Relaxed crystal structures

La4ZnSe3 (I4/mmm), relaxed in r2SCAN+rVV10:
{"group": "I4/mmm", "cell": {"a": 6.113, "c": 12.249}, "sites": [["La", "4c", 0, 0.5, 0], ["La", "4e", 0, 0, 0.2523], ["Zn", "2a", 0, 0, 0], ["Se", "2b", 0, 0, 0.5], ["Se", "4d", 0, 0.5, 0.25]]}

Zn2BeSe3 (I-4m2), relaxed in r2SCAN+rVV10:
{"group": "I-4m2", "cell": {"a": 3.858, "c": 16.587}, "sites": [["Be", "2a", 0, 0, 0], ["Zn", "4e", 0, 0, 0.3382], ["Se", "4f", 0, 0.5, 0.0728], ["Se", "2d", 0, 0.5, 0.75]]}
